Relaxed structures: In0.4375Ga0.5625As/InP on AlP0.1875Sb0.8125(001)

Each layer is strained to the substrate's lattice, and an alloy is one quasirandom cell.

Bulk In0.4375Ga0.5625As, strained in its (001) plane (16 As, 9 Ga and 7 In atoms), relaxed in r2SCAN+rVV10:
32
Lattice="8.532 0 0 0 8.532 0 0 0 11.2869" pbc="T T T"
In 8.495 4.303 0.748
Ga 4.304 4.298 0.768
Ga 4.306 8.494 0.779
In 8.497 8.493 0.753
As 2.236 4.371 2.112
As 2.225 8.423 2.141
As 6.294 4.265 2.224
As 6.31 0.001 2.253
Ga 2.187 6.379 3.535
In 2.182 2.148 3.552
Ga 6.344 2.153 3.573
Ga 6.349 6.381 3.554
As 0.003 6.311 4.804
As 8.425 2.229 4.912
As 4.267 6.398 4.936
As 4.37 2.131 5.046
Ga 4.295 4.3 6.301
Ga 8.491 4.307 6.277
Ga 4.302 8.495 6.31
In 8.496 8.501 6.296
As 2.241 0.003 7.646
As 2.137 4.267 7.564
As 6.382 4.373 7.678
As 6.29 8.428 7.761
In 2.196 2.156 9.145
In 2.189 6.38 9.138
Ga 6.344 6.381 9.143
In 6.343 2.153 9.152
As 8.426 6.4 10.462
As 0.006 2.131 10.579
As 4.375 6.384 10.664
As 4.269 2.141 10.781

Bulk InP, strained in its (001) plane (InP), relaxed in r2SCAN+rVV10:
{"group": "I-4m2", "cell": {"a": 4.266, "c": 5.712}, "sites": [["In", "2a", 0, 0, 0], ["P", "2d", 0, 0.5, 0.75]]}

A superlattice of the two layers (24 As, 14 Ga, 34 In and 24 P atoms), relaxed in r2SCAN:
96
Lattice="8.532 0 0 0 8.532 0 0 0 34.0816" pbc="T T T"
Ga 4.28 4.284 0.73
In 8.509 4.281 0.734
In 8.509 8.516 0.745
Ga 4.279 8.512 0.77
As 2.238 4.348 2.109
As 6.303 0.004 2.22
As 6.285 4.263 2.179
As 2.22 8.445 2.15
Ga 6.335 2.155 3.544
Ga 2.189 6.377 3.511
Ga 6.344 6.38 3.519
In 2.18 2.149 3.568
As 8.53 6.311 4.781
As 8.411 2.229 4.9
As 4.268 6.397 4.916
As 4.376 2.131 5.038
Ga 4.296 4.303 6.288
Ga 8.486 4.309 6.258
Ga 4.305 8.492 6.299
In 8.493 8.498 6.284
As 2.135 4.267 7.547
As 2.242 0.004 7.637
As 6.381 4.373 7.665
As 6.289 8.427 7.756
In 2.202 2.161 9.137
In 6.344 2.157 9.146
In 2.191 6.376 9.127
Ga 6.342 6.376 9.133
As 8.425 6.396 10.447
As 0.009 2.134 10.57
As 4.377 6.376 10.658
As 4.272 2.151 10.781
In 8.496 4.307 12.028
Ga 4.31 8.491 12.049
In 8.496 8.489 12.022
Ga 4.31 4.304 12.079
As 2.224 4.381 13.412
As 2.229 8.414 13.398
As 6.315 4.267 13.536
As 6.31 8.529 13.522
In 2.169 2.129 14.807
Ga 2.177 6.4 14.832
Ga 6.359 2.13 14.864
Ga 6.364 6.4 14.858
As 0.009 6.402 16.128
As 8.444 2.129 16.199
As 4.264 6.4 16.212
As 4.352 2.131 16.284
In 8.517 4.286 17.716
In 8.516 8.512 17.721
In 4.281 4.286 17.776
In 4.281 8.511 17.778
P 2.119 4.267 19.161
P 6.414 4.283 19.196
P 2.119 8.531 19.164
P 6.414 8.514 19.199
In 2.126 2.133 20.601
In 6.407 2.133 20.608
In 2.126 6.398 20.605
In 6.408 6.398 20.643
P 0.003 2.133 22.044
P 4.264 2.133 22.032
P 4.258 6.399 22.044
P 0.011 6.399 22.058
In 0.004 0.003 23.479
In 4.264 0.003 23.475
In 0.004 4.263 23.478
In 4.264 4.263 23.474
P 2.132 0.001 24.91
P 6.401 0 24.906
P 2.132 4.265 24.909
P 6.401 4.266 24.904
In 2.127 2.134 26.339
In 6.406 2.134 26.339
In 2.127 6.398 26.341
In 6.406 6.398 26.34
P 0.002 2.135 27.783
P 4.265 2.134 27.752
P 0.001 6.397 27.789
P 4.266 6.398 27.758
In 0.003 0.003 29.222
In 4.263 0.004 29.177
In 0.003 4.263 29.229
In 4.263 4.263 29.182
P 2.155 0.003 30.636
P 6.377 0.011 30.622
P 2.157 4.263 30.644
P 6.376 4.256 30.631
In 6.356 6.403 32.033
In 2.178 2.129 32.079
In 6.353 2.129 32.076
In 2.179 6.403 32.069
P 8.531 2.13 33.433
P 8.516 6.402 33.396
P 4.266 2.125 33.602
P 4.287 6.407 33.566
